Relaxed structures: F-43m CdS(110) on F-43m CdSe(110)

1 cell of CdS(110) on 1 of CdSe(110), with [1-10] along [1-10]; the film is strained by +4.2% and +4.2% in the plane and −4.1% along its normal. The learned potential PET-MAD placed the film on the substrate, for up to three pairs of terminations. DFT then relaxed up to 6 Å on each side of the interface, with the rest of the substrate held and the rest of the film rigid, and the same atoms of each slab alone.

The strained slab of F-43m CdS(110) alone (11 Cd and 11 S atoms), relaxed in r2SCAN+rVV10:
22
Lattice="4.3211 0 0 0 6.1109 0 0 0 33.6" pbc="T T F"
S 0.026 4.675 6.804
Cd 2.185 3.597 7.39
Cd 0.022 0.144 8.768
S 2.182 1.558 8.877
S 0.019 4.614 10.818
Cd 2.178 3.18 10.897
Cd 0.016 0.087 12.826
S 2.176 1.521 12.825
Cd 2.176 3.143 14.812
S 0.015 4.576 14.811
Cd 0.016 0.087 16.799
S 2.176 1.521 16.798
Cd 2.176 3.143 18.786
S 0.015 4.576 18.785
Cd 0.016 0.087 20.773
S 2.176 1.521 20.772
Cd 2.178 3.177 22.701
S 0.017 4.608 22.777
S 2.18 1.556 24.721
Cd 0.021 0.137 24.829
Cd 2.181 3.592 26.21
S 0.021 4.673 26.796
